Relaxed structures from a DFT study of RuH adsorbed on Ru/Si-terminated CsCl-type RuSi(110)

They can include metastable forms and reference structures, such as a clean host or a free molecule. Learned potentials proposed many of the starting structures, and made any amorphous part.

A slab (HRu33Si32), relaxed in rev-vdW-DF2 with the first 32 atoms held:
66
Lattice="10.1525 0 0 -3.3842 9.5719 0 0 0 22.5" pbc="T T F"
Ru 0.846 1.196 6
Si 3.384 1.196 6
Ru 5.922 1.196 6
Si 8.46 1.196 6
Si 0 3.59 6
Ru 2.538 3.59 6
Si 5.076 3.59 6
Ru 7.614 3.59 6
Ru -0.846 5.982 6
Si 1.692 5.982 6
Ru 4.23 5.982 6
Si 6.768 5.982 6
Si -1.692 8.375 6
Ru 0.846 8.375 6
Si 3.384 8.375 6
Ru 5.922 8.375 6
Si 0 0 8.072
Ru 2.538 0 8.072
Si 5.076 0 8.072
Ru 7.614 0 8.072
Ru -0.846 2.393 8.072
Si 1.692 2.393 8.072
Ru 4.23 2.393 8.072
Si 6.768 2.393 8.072
Si -1.692 4.786 8.072
Ru 0.846 4.786 8.072
Si 3.384 4.786 8.072
Ru 5.922 4.786 8.072
Ru -2.538 7.179 8.072
Si 0 7.179 8.072
Ru 2.538 7.179 8.072
Si 5.076 7.179 8.072
Ru 0.849 1.195 10.081
Ru 5.924 1.195 10.081
Ru 2.539 3.586 10.086
Ru 7.615 3.596 10.099
Ru -0.836 5.973 10.102
Ru 4.229 5.979 10.081
Ru 0.839 8.371 10.098
Ru 5.903 8.386 10.075
Si 3.389 1.197 10.176
Si 8.455 1.193 10.173
Si 0.004 3.586 10.206
Si 5.077 3.587 10.177
Si 1.696 5.981 10.206
Si 6.763 5.988 10.196
Si -1.695 8.382 10.189
Si 3.384 8.382 10.173
Ru 2.54 0.035 12.125
Ru 7.605 0.007 12.125
Ru 9.3 2.346 12.117
Ru 4.254 2.38 12.12
Ru 5.887 4.777 12.127
Ru 2.574 7.206 12.117
Ru 7.585 7.213 12.117
Si 1.704 2.412 12.246
Ru 0.936 4.729 12.178
Si 3.371 4.77 12.246
Si 5.089 0.018 12.3
Si 6.755 2.372 12.305
Si 8.342 4.607 12.304
Si 5.124 7.2 12.255
Si 0.113 7.334 12.316
Si 6.764 9.522 12.256
Ru -0.914 5.997 13.841
H 0.582 5.041 13.874

A slab (HRu33Si32), relaxed in rev-vdW-DF2 with the first 32 atoms held:
66
Lattice="10.1525 0 0 -3.3842 9.5719 0 0 0 22.5" pbc="T T F"
Ru 0.846 1.196 6
Si 3.384 1.196 6
Ru 5.922 1.196 6
Si 8.46 1.196 6
Si 0 3.59 6
Ru 2.538 3.59 6
Si 5.076 3.59 6
Ru 7.614 3.59 6
Ru -0.846 5.982 6
Si 1.692 5.982 6
Ru 4.23 5.982 6
Si 6.768 5.982 6
Si -1.692 8.375 6
Ru 0.846 8.375 6
Si 3.384 8.375 6
Ru 5.922 8.375 6
Si 0 0 8.072
Ru 2.538 0 8.072
Si 5.076 0 8.072
Ru 7.614 0 8.072
Ru -0.846 2.393 8.072
Si 1.692 2.393 8.072
Ru 4.23 2.393 8.072
Si 6.768 2.393 8.072
Si -1.692 4.786 8.072
Ru 0.846 4.786 8.072
Si 3.384 4.786 8.072
Ru 5.922 4.786 8.072
Ru -2.538 7.179 8.072
Si 0 7.179 8.072
Ru 2.538 7.179 8.072
Si 5.076 7.179 8.072
Ru 0.85 1.194 10.078
Ru 5.918 1.198 10.074
Ru 2.531 3.592 10.093
Ru 7.62 3.586 10.082
Ru -0.848 5.986 10.074
Ru 4.241 5.975 10.117
Ru 0.844 8.377 10.086
Ru 5.918 8.381 10.093
Si 3.382 1.193 10.169
Si 8.463 1.203 10.165
Si -0.005 3.585 10.165
Si 5.085 3.591 10.205
Si 1.692 5.993 10.206
Si 6.769 5.974 10.205
Si -1.689 8.379 10.169
Si 3.374 8.372 10.206
Ru 2.535 0.002 12.119
Ru 7.603 0.08 12.117
Ru 4.221 2.346 12.115
Ru -0.825 2.378 12.116
Ru 0.767 4.771 12.117
Ru -2.496 7.203 12.115
Ru 5.979 4.746 12.186
Ru 2.52 7.192 12.161
Si 0.035 0.044 12.317
Si 1.663 2.346 12.317
Si 6.77 2.446 12.267
Si 3.151 4.537 12.298
Si 8.411 4.767 12.266
Si 0.051 7.192 12.255
Si 5.233 7.482 12.298
Si 1.697 9.52 12.255
Ru 4.347 5.901 13.661
H 4.492 5.801 15.291
